Relaxed point defects in HfSi5N8 (Cmc21)

Each is one defect in a periodic cell, named by the atoms that it adds and removes. Nearby atoms may have rearranged, and its site needn't be the most stable one. Unless it was free, the lattice is the bulk crystal's, which may come from another functional.

One interstitial N atom (Hf8N65Si40, charge +3), loosely relaxed in r2SCAN:
113
Lattice="5.922 0 7.7571 5.922 0 -7.7571 1.4805 13.5851 0" pbc="T T T"
N 5.912 0.942 -6.584
N 7.39 7.841 -5.758
N 5.883 12.206 -5.74
Si 7.389 6.099 -5.627
N 5.911 5.609 -4.801
Hf 7.392 13.277 -4.787
N 7.392 10.3 -4.308
Si 5.86 11.153 -4.312
Si 8.922 11.156 -4.313
Si 4.418 8.567 -4.166
Si 7.39 8.57 -4.172
N 5.911 1.541 -4.001
Si 4.411 2.118 -3.379
Si 7.412 2.118 -3.379
N 4.418 3.811 -3.281
N 7.404 3.81 -3.28
Si 5.912 4.758 -3.29
Si 8.881 4.759 -3.3
N 5.907 8.176 -3.327
N 8.877 8.176 -3.332
N 6.037 12.479 -3.176
N 8.746 12.48 -3.176
Hf 4.437 13.254 -2.106
Hf 10.349 13.254 -2.109
N 10.333 1.285 -1.883
N 2.938 5.749 -1.871
N 5.914 5.751 -1.865
N 8.883 5.751 -1.87
N 4.405 1.324 -1.812
N 7.417 1.323 -1.813
Hf 7.391 13.394 -1.8
Si 2.943 7.495 -1.745
Si 5.911 7.493 -1.739
Si 8.875 7.497 -1.742
N 4.428 7.98 -0.927
N 7.393 7.993 -0.926
N 10.355 7.99 -0.929
Si 1.439 2.431 -0.606
Si 10.384 2.429 -0.607
Si 4.418 2.357 -0.414
Si 7.405 2.357 -0.414
N 2.929 3.271 -0.445
N 5.912 3.264 -0.44
N 8.894 3.272 -0.443
Si 2.943 5.002 -0.29
Si 5.912 4.988 -0.29
Si 8.878 5.004 -0.289
Si 11.833 5.052 -0.323
N 4.424 12.184 -0.273
N 10.36 12.185 -0.273
N 7.393 12.146 -0.188
Si 2.929 11.513 0.395
Si 11.854 11.514 0.396
N 1.461 5.409 0.547
N 4.426 5.392 0.547
N 7.396 5.397 0.549
N 10.362 5.41 0.546
Si 5.885 11.534 0.465
Si 8.9 11.535 0.466
Si 4.427 8.849 0.576
Si 1.469 8.852 0.574
Si 7.392 8.868 0.575
Si 10.356 8.85 0.579
N 2.954 9.805 0.577
N 5.901 9.826 0.574
N 8.882 9.827 0.577
N 11.829 9.805 0.579
N 1.185 1.331 0.781
N 10.639 1.325 0.777
N 4.377 1.234 0.856
N 7.445 1.233 0.855
Hf 2.899 0.306 1.815
Hf 5.91 0.326 1.837
Hf 8.925 0.304 1.814
N 4.435 7.838 1.997
N 7.392 7.85 1.991
N 10.349 7.84 2.002
N 2.977 12.207 2.016
N 5.863 12.315 2.041
N 8.921 12.318 2.041
Si 4.431 6.095 2.123
Si 7.392 6.107 2.124
Si 10.355 6.098 2.13
N 2.952 5.613 2.948
N 5.912 5.608 2.942
N 8.87 5.615 2.948
N 4.458 10.29 3.447
N 7.394 10.324 3.365
Si 5.921 11.243 3.415
Si 8.863 11.246 3.416
N 10.323 10.288 3.454
N 2.915 1.447 3.592
N 5.912 1.445 3.603
N 8.908 1.447 3.592
Si 4.441 8.569 3.583
Si 7.394 8.605 3.57
Si 4.426 2.059 4.275
Si 7.398 2.059 4.277
N 4.427 3.772 4.446
N 7.396 3.77 4.448
Si 5.912 4.741 4.445
N 5.923 8.193 4.417
N 8.859 8.176 4.427
Si 8.863 4.76 4.455
N 5.894 12.327 4.706
N 8.891 12.331 4.706
Hf 7.392 13.211 5.692
N 7.412 1.286 5.876
N 5.91 5.776 5.851
Si 5.914 7.515 5.998
N 7.389 7.985 6.83
N 5.91 3.347 7.154
N 7.391 12.056 7.412

One interstitial N atom (Hf8N65Si40, charge -1), loosely relaxed in r2SCAN:
113
Lattice="5.922 0 7.7571 5.922 0 -7.7571 1.4805 13.5851 0" pbc="T T T"
Hf 5.918 0.364 -5.904
N 7.39 7.86 -5.781
Si 7.395 6.115 -5.65
N 5.91 12.306 -5.68
N 5.914 5.621 -4.828
N 7.39 10.325 -4.356
Si 5.911 11.275 -4.302
Si 8.867 11.28 -4.291
Si 4.431 8.629 -4.199
Si 7.392 8.628 -4.197
N 5.912 1.449 -4.114
N 8.796 1.279 -3.921
Si 4.43 2.043 -3.466
Si 7.365 2.015 -3.352
N 5.911 8.192 -3.356
N 8.871 8.189 -3.353
N 4.431 3.782 -3.335
N 7.391 3.76 -3.327
Si 5.917 4.727 -3.326
Si 8.88 4.699 -3.33
N 5.911 12.295 -2.96
N 8.853 12.287 -2.941
Hf 4.434 13.237 -1.978
Hf 7.387 13.238 -1.977
Hf 10.35 13.298 -2.043
N 4.43 1.313 -1.909
N 8.876 5.745 -1.909
N 2.95 5.765 -1.909
N 5.911 5.765 -1.908
N 1.541 1.305 -1.757
N 7.319 1.305 -1.758
N 10.352 1.313 -1.817
Si 2.949 7.506 -1.776
Si 5.91 7.507 -1.775
Si 8.873 7.49 -1.776
N 4.429 8.003 -0.949
N 7.394 7.993 -0.947
N 10.352 7.988 -0.947
Si 4.43 2.398 -0.603
N 2.957 3.317 -0.513
N 5.904 3.317 -0.514
N 8.869 3.29 -0.488
Si 10.352 2.337 -0.449
Si 1.482 2.358 -0.406
Si 7.379 2.358 -0.406
Si 2.952 5.011 -0.321
Si 5.909 5.01 -0.321
Si 8.873 4.985 -0.322
Si 11.832 4.985 -0.322
N 1.474 12.204 -0.189
N 4.429 12.169 -0.177
N 7.392 12.17 -0.176
N 10.347 12.205 -0.189
N 1.47 5.426 0.522
N 7.392 5.427 0.523
N 10.353 5.424 0.523
N 4.431 5.451 0.518
N 11.832 9.847 0.546
Si 2.942 11.582 0.511
Si 5.91 11.568 0.512
Si 8.88 11.582 0.511
Si 11.833 11.592 0.486
N 4.431 1.213 0.606
Si 1.466 8.891 0.555
Si 4.427 8.888 0.56
Si 7.395 8.887 0.557
Si 10.355 8.89 0.553
N 2.946 9.841 0.559
N 5.912 9.832 0.558
N 8.876 9.84 0.557
N 10.351 1.299 0.884
N 1.463 1.355 0.935
N 7.397 1.356 0.934
Hf 2.982 0.403 1.859
Hf 5.882 0.401 1.858
Hf 8.861 0.364 1.853
N 4.432 1.857 1.944
N 4.429 7.86 1.983
N 7.391 7.86 1.979
N 10.355 7.859 1.975
Si 4.43 6.114 2.112
Si 7.39 6.115 2.109
Si 10.353 6.115 2.105
N 2.943 12.315 2.095
N 5.91 12.309 2.077
N 8.879 12.313 2.095
N 2.949 5.617 2.934
N 5.912 5.617 2.933
N 8.871 5.621 2.93
N 4.428 10.33 3.405
N 7.392 10.331 3.403
N 10.354 10.325 3.399
Si 5.91 11.281 3.458
Si 8.876 11.279 3.466
N 8.871 1.448 3.643
Si 4.429 8.631 3.565
Si 7.39 8.631 3.561
N 5.986 1.278 3.837
Si 4.431 1.98 4.266
Si 7.417 2.013 4.405
N 4.431 3.739 4.411
N 7.392 3.759 4.43
Si 5.904 4.699 4.427
Si 8.866 4.725 4.431
N 5.911 8.191 4.404
N 8.872 8.195 4.4
N 5.91 12.292 4.802
N 8.891 12.285 4.817
Hf 7.393 13.297 5.714
N 5.907 5.745 5.848
Si 5.91 7.49 5.982
N 7.39 7.993 6.81
N 5.914 3.289 7.269

One interstitial N atom (Hf8N65Si40, charge -3), loosely relaxed in r2SCAN:
113
Lattice="5.922 0 7.7571 5.922 0 -7.7571 1.4805 13.5851 0" pbc="T T T"
Hf 5.93 0.368 -5.851
N 7.381 7.873 -5.737
Si 7.391 6.135 -5.635
N 5.911 12.314 -5.643
N 5.922 5.65 -4.808
N 4.444 10.354 -4.28
N 7.379 10.354 -4.282
N 5.922 1.567 -4.177
Si 7.383 8.657 -4.153
Si 5.912 11.344 -4.203
Si 8.856 11.337 -4.213
Si 4.436 8.657 -4.149
Si 4.432 2.144 -3.497
Si 7.414 2.04 -3.45
N 4.431 3.872 -3.384
N 7.408 3.797 -3.338
Si 5.925 4.746 -3.316
Si 8.885 4.719 -3.331
N 5.91 8.192 -3.307
N 8.865 8.189 -3.32
N 5.913 12.405 -2.898
N 8.779 12.361 -2.899
Hf 10.374 13.328 -2.034
N 7.377 1.369 -1.865
N 4.432 1.519 -1.948
N 2.936 5.746 -1.872
N 5.922 5.747 -1.87
N 8.895 5.739 -1.89
Hf 4.493 13.395 -1.82
Hf 7.333 13.394 -1.82
Si 2.945 7.485 -1.738
Si 5.912 7.486 -1.733
Si 8.876 7.484 -1.746
N 10.353 1.109 -1.565
N 4.425 7.978 -0.911
N 7.399 7.978 -0.913
N 10.356 7.978 -0.915
Si 1.45 2.352 -0.472
Si 7.41 2.351 -0.471
N 8.889 3.286 -0.459
N 11.816 3.288 -0.46
Si 10.353 2.274 -0.379
N 2.936 3.266 -0.415
N 5.923 3.264 -0.414
Si 4.428 2.226 -0.252
Si 2.949 4.953 -0.288
Si 5.909 4.951 -0.287
Si 8.88 4.972 -0.296
Si 11.825 4.975 -0.298
N 4.381 12.035 -0.156
N 7.443 12.035 -0.155
N 1.464 12.15 -0.184
N 10.358 12.153 -0.183
N 4.432 0.431 0.003
N 1.461 5.438 0.542
N 4.429 5.426 0.543
N 7.397 5.434 0.539
Si 2.912 11.53 0.531
Si 5.912 11.541 0.504
Si 8.912 11.53 0.533
Si 11.832 11.59 0.513
N 10.352 5.437 0.553
Si 1.453 8.877 0.59
Si 4.421 8.879 0.589
Si 7.401 8.882 0.588
Si 10.366 8.874 0.594
N 2.927 9.794 0.604
N 5.91 9.797 0.584
N 8.895 9.794 0.608
N 11.831 9.831 0.588
N 1.44 1.216 0.769
N 7.42 1.214 0.77
N 10.353 1.386 1.068
Hf 3.014 0.32 1.627
Hf 5.848 0.32 1.63
N 4.429 2.06 1.658
Hf 8.854 0.368 1.906
N 4.427 7.864 2.015
N 7.392 7.87 2.015
N 10.362 7.868 2.026
Si 4.429 6.124 2.121
Si 7.391 6.132 2.118
Si 10.354 6.127 2.138
N 2.948 12.299 2.106
N 5.911 12.257 2.089
N 8.874 12.3 2.107
N 2.946 5.645 2.939
N 5.915 5.645 2.937
N 8.861 5.654 2.947
Si 4.432 2.211 3.384
N 4.412 10.338 3.465
N 7.41 10.34 3.468
Si 5.911 11.28 3.484
Si 8.889 11.337 3.545
N 2.912 1.353 3.623
N 5.952 1.356 3.622
N 8.864 1.565 3.581
Si 4.421 8.645 3.596
Si 7.4 8.647 3.599
Si 7.373 2.041 4.307
N 4.43 3.761 4.287
N 7.376 3.797 4.417
Si 5.898 4.718 4.423
Si 8.859 4.746 4.439
N 5.91 8.191 4.431
N 8.876 8.19 4.443
N 5.91 12.294 4.803
N 8.967 12.363 4.858
Hf 7.37 13.323 5.725
N 7.405 1.368 5.892
N 5.889 5.738 5.864
Si 5.905 7.484 6.004
N 7.379 7.978 6.84

One interstitial N atom (Hf8N65Si40, charge +2, atomic moments summing to 0.7 μB), loosely relaxed in r2SCAN:
113
Lattice="5.922 0 7.7571 5.922 0 -7.7571 1.4805 13.5851 0" pbc="T T T"
N 5.91 0.845 -6.606
N 7.39 7.84 -5.757
N 5.869 12.201 -5.751
Si 7.389 6.098 -5.627
N 5.911 5.613 -4.799
Hf 7.39 13.302 -4.842
N 7.392 10.304 -4.314
Si 5.86 11.168 -4.321
Si 8.923 11.17 -4.321
Si 4.418 8.575 -4.164
Si 7.391 8.578 -4.172
N 5.912 1.547 -3.985
Si 4.412 2.115 -3.382
Si 7.411 2.115 -3.381
N 4.418 3.814 -3.28
N 7.406 3.813 -3.279
Si 5.912 4.753 -3.29
Si 8.882 4.756 -3.299
N 5.907 8.179 -3.327
N 8.876 8.178 -3.329
N 6.031 12.486 -3.189
N 8.754 12.488 -3.188
Hf 4.437 13.263 -2.116
Hf 10.357 13.262 -2.118
N 10.336 1.294 -1.874
N 2.938 5.748 -1.868
N 5.914 5.753 -1.866
N 8.883 5.751 -1.868
N 4.403 1.325 -1.811
N 7.421 1.322 -1.811
Hf 7.388 13.393 -1.827
Si 2.944 7.492 -1.742
Si 5.912 7.493 -1.739
Si 8.874 7.494 -1.741
N 4.429 7.978 -0.925
N 7.393 7.992 -0.924
N 10.354 7.986 -0.927
Si 1.44 2.396 -0.551
Si 10.383 2.398 -0.551
Si 4.42 2.355 -0.416
Si 7.404 2.354 -0.417
N 2.932 3.267 -0.445
N 5.912 3.269 -0.45
N 8.89 3.269 -0.446
Si 2.943 4.991 -0.289
Si 5.912 4.986 -0.29
Si 8.879 4.993 -0.288
Si 11.833 5.027 -0.319
N 4.428 12.168 -0.293
N 10.354 12.169 -0.293
N 7.392 12.132 -0.217
Si 2.934 11.514 0.39
Si 11.849 11.514 0.389
N 1.461 5.405 0.548
N 4.427 5.395 0.549
N 7.396 5.4 0.549
N 10.361 5.407 0.548
Si 5.887 11.538 0.455
Si 8.896 11.539 0.457
Si 1.468 8.855 0.576
Si 4.43 8.851 0.578
Si 7.392 8.871 0.578
Si 10.353 8.851 0.581
N 2.957 9.799 0.578
N 5.902 9.824 0.574
N 8.881 9.825 0.577
N 11.826 9.8 0.58
N 1.23 1.337 0.826
N 10.592 1.338 0.826
N 4.399 1.238 0.854
N 7.423 1.238 0.854
Hf 2.876 0.356 1.78
Hf 8.949 0.357 1.781
Hf 5.909 0.32 1.861
N 4.436 7.839 2.001
N 10.348 7.84 2.005
N 7.392 7.851 1.994
N 2.99 12.203 2.006
N 5.868 12.312 2.027
N 8.915 12.315 2.028
Si 4.432 6.097 2.126
Si 7.392 6.108 2.125
Si 10.355 6.097 2.131
N 5.913 5.612 2.946
N 2.952 5.616 2.951
N 8.87 5.619 2.951
N 7.394 10.325 3.367
Si 5.923 11.256 3.406
Si 8.862 11.259 3.408
N 4.459 10.294 3.452
N 10.322 10.293 3.457
N 2.921 1.447 3.607
N 8.901 1.448 3.607
N 5.912 1.455 3.611
Si 4.442 8.577 3.587
Si 7.393 8.611 3.574
Si 4.426 2.058 4.291
Si 7.397 2.058 4.292
N 4.427 3.776 4.442
N 7.396 3.775 4.442
Si 5.912 4.736 4.449
N 5.923 8.191 4.422
N 8.86 8.177 4.43
Si 8.862 4.756 4.457
N 5.905 12.339 4.697
N 8.88 12.343 4.699
Hf 7.388 13.223 5.713
N 7.409 1.291 5.883
N 5.911 5.769 5.858
Si 5.914 7.507 6.003
N 7.389 7.982 6.833
N 5.912 3.33 7.158
N 7.391 12.017 7.393

One interstitial N atom (Hf8N65Si40, charge -2, atomic moments summing to 0.7 μB), loosely relaxed in r2SCAN:
113
Lattice="5.922 0 7.7571 5.922 0 -7.7571 1.4805 13.5851 0" pbc="T T T"
Hf 5.951 0.34 -5.859
N 7.382 7.871 -5.737
Si 7.393 6.134 -5.631
N 5.911 12.317 -5.641
N 8.868 12.304 -5.646
N 5.924 5.647 -4.808
N 4.444 10.353 -4.28
N 7.377 10.354 -4.282
N 5.92 1.567 -4.203
Si 7.384 8.653 -4.154
Si 5.911 11.341 -4.197
Si 8.854 11.321 -4.219
N 8.853 1.352 -4.104
Si 4.436 8.652 -4.149
Si 7.412 2.043 -3.451
Si 4.43 2.144 -3.509
N 4.43 3.867 -3.385
N 7.407 3.793 -3.333
Si 5.924 4.747 -3.316
Si 8.882 4.724 -3.33
N 5.911 8.193 -3.309
N 8.867 8.193 -3.322
N 5.911 12.402 -2.891
N 8.778 12.351 -2.9
N 4.43 1.515 -1.961
Hf 10.327 13.264 -2.027
N 7.38 1.361 -1.864
N 2.937 5.746 -1.873
N 5.922 5.748 -1.872
N 8.894 5.746 -1.893
Hf 4.501 13.399 -1.809
Hf 7.322 13.399 -1.809
Si 2.946 7.487 -1.738
Si 5.913 7.489 -1.734
Si 8.876 7.493 -1.748
N 10.353 1.142 -1.543
N 4.426 7.979 -0.912
N 7.4 7.981 -0.914
N 10.356 7.982 -0.916
Si 1.459 2.355 -0.473
Si 7.402 2.354 -0.472
N 8.88 3.305 -0.465
N 11.826 3.306 -0.465
Si 10.353 2.364 -0.377
N 2.939 3.268 -0.424
N 5.921 3.267 -0.423
Si 4.43 2.238 -0.263
Si 2.952 4.959 -0.29
Si 5.908 4.958 -0.289
Si 8.874 4.999 -0.297
Si 11.832 5 -0.298
N 1.463 12.149 -0.172
N 10.358 12.152 -0.171
N 7.44 12.048 -0.143
N 4.382 12.05 -0.143
N 4.431 0.44 -0.006
N 1.467 5.44 0.542
N 4.43 5.425 0.544
N 7.394 5.437 0.541
Si 2.918 11.522 0.537
Si 5.911 11.538 0.515
Si 8.905 11.523 0.538
Si 11.833 11.572 0.524
N 10.353 5.439 0.553
Si 1.456 8.871 0.59
Si 4.423 8.876 0.588
Si 7.399 8.879 0.589
Si 10.364 8.87 0.595
N 2.928 9.794 0.605
N 5.911 9.8 0.588
N 8.894 9.796 0.61
N 11.832 9.826 0.591
N 1.442 1.22 0.772
N 7.419 1.22 0.774
N 10.353 1.311 0.946
Hf 3.021 0.324 1.627
Hf 5.839 0.324 1.628
N 4.43 2.06 1.652
Hf 8.833 0.34 1.898
N 4.427 7.863 2.013
N 7.393 7.87 2.015
N 10.363 7.866 2.026
Si 4.43 6.124 2.122
Si 7.39 6.133 2.122
Si 10.355 6.127 2.142
N 5.911 12.265 2.1
N 8.875 12.304 2.112
N 2.948 5.642 2.94
N 5.914 5.641 2.939
N 8.861 5.65 2.947
Si 4.43 2.229 3.371
N 4.414 10.341 3.465
N 7.408 10.342 3.469
Si 5.911 11.28 3.492
Si 8.89 11.322 3.539
N 8.863 1.566 3.554
Si 4.422 8.643 3.594
Si 7.4 8.644 3.599
N 5.93 1.353 3.652
Si 7.371 2.043 4.305
N 4.43 3.755 4.3
N 7.376 3.793 4.42
Si 5.9 4.722 4.425
Si 8.859 4.747 4.439
N 5.91 8.197 4.43
N 8.876 8.191 4.443
N 5.91 12.294 4.824
N 8.967 12.353 4.857
Hf 7.415 13.263 5.731
N 7.402 1.361 5.892
N 5.89 5.745 5.861
Si 5.906 7.492 6.002
N 7.38 7.979 6.84

One interstitial Hf atom (Hf9N64Si40, charge +4), loosely relaxed in r2SCAN:
113
Lattice="5.922 0 7.7571 5.922 0 -7.7571 1.4805 13.5851 0" pbc="T T T"
Hf 5.899 0.359 -5.872
N 7.413 7.833 -5.795
Si 7.368 6.12 -5.662
N 5.945 12.319 -5.658
N 5.913 5.602 -4.837
N 7.406 10.299 -4.366
Si 5.921 11.232 -4.302
Si 8.877 11.224 -4.308
Si 4.44 8.606 -4.21
Si 7.397 8.594 -4.198
N 5.903 1.37 -4.041
N 7.415 3.741 -3.454
Si 4.429 2.005 -3.355
Si 7.372 2.003 -3.364
N 8.884 8.126 -3.385
N 5.917 8.167 -3.364
N 4.433 3.733 -3.319
Si 5.896 4.717 -3.345
Si 8.881 4.737 -3.266
N 5.927 12.25 -2.954
N 8.917 12.327 -3.028
N 2.958 5.74 -1.951
Hf 4.438 13.201 -2.039
Hf 7.41 13.203 -2.044
N 5.926 5.717 -1.912
N 8.883 5.74 -1.89
Hf 10.36 13.167 -1.925
N 7.449 1.266 -1.824
N 10.311 1.265 -1.824
Si 2.958 7.501 -1.794
Si 5.926 7.478 -1.784
Si 8.883 7.503 -1.772
N 1.472 1.255 -1.748
N 4.445 1.254 -1.748
N 7.402 7.971 -0.957
N 10.36 7.979 -0.953
N 4.44 7.926 -0.94
N 5.953 3.254 -0.547
N 8.881 3.272 -0.52
Si 1.42 2.327 -0.439
Si 4.497 2.325 -0.439
Si 7.426 2.319 -0.449
Si 10.336 2.319 -0.449
N 2.959 3.274 -0.388
Si 2.959 5.031 -0.404
Si 5.949 4.952 -0.34
Si 8.881 4.975 -0.302
Si 11.813 4.954 -0.339
N 7.404 12.209 -0.192
N 4.439 12.249 -0.15
N 10.363 12.162 -0.137
N 7.396 5.393 0.523
N 10.365 5.394 0.522
Si 1.48 8.863 0.536
Si 4.439 8.862 0.531
Si 7.4 8.864 0.543
Si 10.36 8.875 0.549
N 2.963 9.824 0.514
N 5.912 9.826 0.523
Si 2.945 11.542 0.452
Si 5.932 11.541 0.454
Si 8.868 11.551 0.517
Si 11.856 11.55 0.517
N 1.498 5.275 0.565
N 4.42 5.274 0.565
N 8.873 9.831 0.552
N 11.854 9.826 0.553
N 7.382 1.291 0.893
N 10.381 1.291 0.892
N 1.575 1.619 1.142
N 4.342 1.62 1.143
Hf 2.958 0.111 1.942
Hf 8.881 0.329 1.867
Hf 5.94 0.359 1.885
Hf 2.958 3.161 1.894
N 4.432 7.834 1.958
N 7.394 7.844 1.965
N 10.362 7.845 1.965
N 2.931 12.285 2.049
N 5.946 12.288 2.05
Si 4.472 6.121 2.094
Si 7.408 6.111 2.094
Si 10.353 6.113 2.093
N 8.859 12.323 2.098
N 2.96 5.458 2.856
N 5.927 5.601 2.92
N 8.881 5.597 2.912
N 4.438 10.304 3.371
N 7.396 10.309 3.387
N 10.363 10.312 3.366
N 2.958 1.58 3.523
Si 5.924 11.225 3.451
Si 8.88 11.233 3.453
Si 4.443 8.596 3.554
Si 7.398 8.602 3.55
N 5.936 1.37 3.717
N 8.881 1.354 3.734
N 4.424 3.74 4.304
Si 4.467 2.003 4.393
Si 7.41 2.006 4.402
N 7.405 3.734 4.439
Si 5.943 4.718 4.413
Si 8.88 4.7 4.388
N 5.92 8.167 4.394
N 8.88 8.186 4.392
N 5.882 12.33 4.731
N 8.875 12.251 4.802
Hf 7.394 13.204 5.712
N 5.914 5.72 5.846
Si 5.912 7.481 5.977
N 7.399 7.929 6.819
N 5.886 3.256 7.21
N 7.396 12.209 7.563

One interstitial Hf atom (Hf9N64Si40, charge +3, atomic moments summing to 0.7 μB), loosely relaxed in r2SCAN:
113
Lattice="5.922 0 7.7571 5.922 0 -7.7571 1.4805 13.5851 0" pbc="T T T"
Hf 5.939 0.35 -5.873
N 7.413 7.827 -5.792
Si 7.374 6.11 -5.656
N 5.942 12.314 -5.662
N 5.914 5.598 -4.832
N 7.405 10.295 -4.359
Si 5.923 11.235 -4.308
Si 8.88 11.224 -4.307
Si 4.44 8.609 -4.207
Si 7.398 8.593 -4.196
N 5.909 1.377 -4.045
Si 4.431 2.005 -3.368
Si 7.377 2.011 -3.363
N 7.405 3.749 -3.402
N 8.882 8.121 -3.381
N 5.916 8.167 -3.362
N 4.433 3.736 -3.319
Si 5.899 4.716 -3.333
Si 8.881 4.726 -3.26
N 5.926 12.254 -2.961
N 8.912 12.309 -3.008
N 2.958 5.75 -1.955
Hf 4.444 13.201 -2.036
Hf 7.406 13.203 -2.04
N 5.919 5.727 -1.906
N 8.883 5.74 -1.884
Hf 10.366 13.17 -1.93
N 4.445 1.257 -1.762
N 7.444 1.26 -1.824
N 10.317 1.264 -1.824
Si 2.958 7.506 -1.794
Si 5.924 7.482 -1.781
Si 8.883 7.497 -1.769
N 7.401 7.972 -0.955
N 10.361 7.981 -0.951
N 4.438 7.932 -0.94
N 5.961 3.264 -0.565
Si 1.412 2.341 -0.467
Si 4.505 2.342 -0.465
N 8.88 3.269 -0.514
Si 7.426 2.311 -0.445
Si 10.336 2.313 -0.445
N 2.958 3.287 -0.442
Si 2.959 5.036 -0.408
Si 5.949 4.956 -0.339
Si 8.881 4.968 -0.3
Si 11.813 4.957 -0.337
N 1.48 12.198 -0.192
N 4.438 12.236 -0.156
N 7.4 12.199 -0.19
N 10.362 12.152 -0.144
N 7.396 5.394 0.526
N 10.365 5.395 0.526
Si 1.48 8.862 0.542
Si 4.439 8.858 0.538
Si 7.4 8.863 0.546
N 2.963 9.816 0.523
N 5.911 9.818 0.528
Si 2.95 11.539 0.471
Si 5.927 11.539 0.471
Si 8.868 11.552 0.52
Si 11.857 11.551 0.518
N 1.499 5.282 0.561
N 4.42 5.281 0.561
Si 10.361 8.875 0.552
N 8.872 9.828 0.556
N 11.855 9.823 0.557
N 7.377 1.282 0.886
N 10.386 1.285 0.886
N 1.543 1.644 1.107
N 4.373 1.645 1.108
Hf 2.957 3.118 1.826
Hf 2.959 0.185 1.904
Hf 5.896 0.349 1.882
Hf 8.885 0.329 1.862
N 4.431 7.826 1.962
N 7.393 7.842 1.968
N 10.363 7.844 1.968
Si 4.467 6.108 2.101
Si 7.405 6.108 2.098
Si 10.356 6.111 2.098
N 2.937 12.267 2.059
N 5.939 12.269 2.058
N 8.863 12.32 2.095
N 2.959 5.456 2.868
N 5.926 5.595 2.925
N 8.881 5.597 2.913
N 4.437 10.293 3.384
N 7.398 10.307 3.393
N 10.362 10.312 3.373
Si 5.919 11.225 3.449
Si 8.879 11.239 3.449
N 2.959 1.594 3.543
Si 4.442 8.59 3.558
Si 7.398 8.604 3.553
N 5.931 1.376 3.711
N 8.88 1.363 3.725
Si 4.462 2.011 4.393
Si 7.408 2.005 4.389
N 4.435 3.749 4.357
N 7.406 3.737 4.439
Si 5.939 4.716 4.426
Si 8.88 4.7 4.391
N 5.921 8.163 4.395
N 8.881 8.187 4.392
N 5.886 12.309 4.747
N 8.875 12.259 4.797
Hf 7.385 13.203 5.717
N 5.92 5.729 5.853
N 7.394 1.254 5.995
Si 5.914 7.484 5.98
N 7.4 7.937 6.819
N 5.88 3.266 7.192

One interstitial Si atom (Hf8N64Si41, charge +4), loosely relaxed in r2SCAN:
113
Lattice="5.922 0 7.7571 5.922 0 -7.7571 1.4805 13.5851 0" pbc="T T T"
Hf 5.919 0.31 -5.813
N 5.943 12.289 -5.815
N 7.412 7.853 -5.714
Si 7.394 6.12 -5.57
N 5.917 5.63 -4.751
Si 8.864 11.215 -4.426
Si 5.919 11.256 -4.411
N 7.404 10.331 -4.319
N 5.913 1.507 -4.084
Si 4.451 8.614 -4.142
Si 7.409 8.608 -4.131
Si 4.434 2.101 -3.381
Si 7.37 2.187 -3.417
N 9.004 12.66 -3.449
N 5.929 8.211 -3.287
N 8.895 8.2 -3.296
N 4.44 3.798 -3.213
N 7.395 3.86 -3.241
Si 5.91 4.79 -3.239
Si 8.894 4.799 -3.232
N 5.955 12.425 -3.176
Hf 7.428 13.294 -2.203
Hf 4.451 13.23 -2.126
Hf 10.376 13.296 -1.999
N 7.489 1.335 -1.9
N 10.298 1.336 -1.901
N 4.461 1.283 -1.778
N 2.969 5.722 -1.803
N 5.922 5.766 -1.816
N 8.897 5.772 -1.815
Si 2.969 7.494 -1.706
Si 5.933 7.508 -1.708
Si 8.897 7.515 -1.704
N 4.447 7.956 -0.889
N 7.416 7.979 -0.894
N 10.373 7.994 -0.888
N 5.95 3.261 -0.45
N 11.836 3.263 -0.45
Si 1.391 2.28 -0.401
Si 4.551 2.279 -0.401
Si 7.437 2.336 -0.445
Si 10.35 2.336 -0.445
N 8.893 3.273 -0.433
N 4.451 12.053 -0.421
N 7.435 12.1 -0.449
N 10.375 12.088 -0.358
Si 5.944 4.995 -0.251
Si 11.842 4.997 -0.251
Si 8.894 4.995 -0.243
Si 2.971 5.05 -0.207
N 2.97 3.221 -0.087
Si 2.956 11.472 0.249
Si 5.946 11.471 0.247
Si 8.879 11.517 0.364
Si 11.871 11.516 0.364
N 1.478 5.381 0.621
N 4.465 5.379 0.62
N 7.413 5.393 0.601
N 10.373 5.393 0.601
Si 1.487 8.844 0.604
Si 4.45 8.841 0.595
Si 7.418 8.844 0.604
Si 10.373 8.865 0.613
N 2.967 9.787 0.56
N 5.934 9.786 0.557
N 8.887 9.817 0.594
N 11.862 9.815 0.593
N 7.351 1.212 0.832
N 10.436 1.213 0.832
N 1.606 1.408 1.12
N 4.335 1.408 1.119
Si 2.971 2.335 1.602
Hf 8.895 0.353 1.833
Hf 5.944 0.311 1.945
N 2.912 12.185 1.852
N 5.992 12.182 1.852
N 8.882 12.29 1.941
N 4.452 7.853 2.037
N 7.417 7.853 2.039
N 10.371 7.854 2.035
Si 4.471 6.119 2.186
Si 7.421 6.114 2.172
Si 10.367 6.117 2.171
Hf 4.451 13.367 2.393
N 2.972 5.59 2.976
N 5.948 5.632 3.007
N 8.894 5.622 3.005
Si 5.963 11.212 3.332
Si 8.905 11.257 3.345
N 2.971 1.873 3.362
N 4.451 10.338 3.424
N 7.424 10.328 3.439
N 10.372 10.331 3.389
Si 4.453 8.607 3.619
Si 7.417 8.601 3.623
N 5.952 1.506 3.674
N 8.894 1.46 3.676
Si 4.494 2.187 4.34
N 5.824 12.658 4.309
Si 7.431 2.101 4.376
N 7.423 3.799 4.543
N 4.471 3.86 4.515
Si 5.955 4.791 4.519
Si 8.893 4.759 4.501
N 5.931 8.213 4.468
N 8.896 8.192 4.47
N 8.87 12.426 4.579
Hf 7.397 13.294 5.556
N 5.942 5.77 5.941
N 7.403 1.284 5.978
Si 5.927 7.514 6.053
N 7.411 7.963 6.871
N 7.391 12.1 7.307
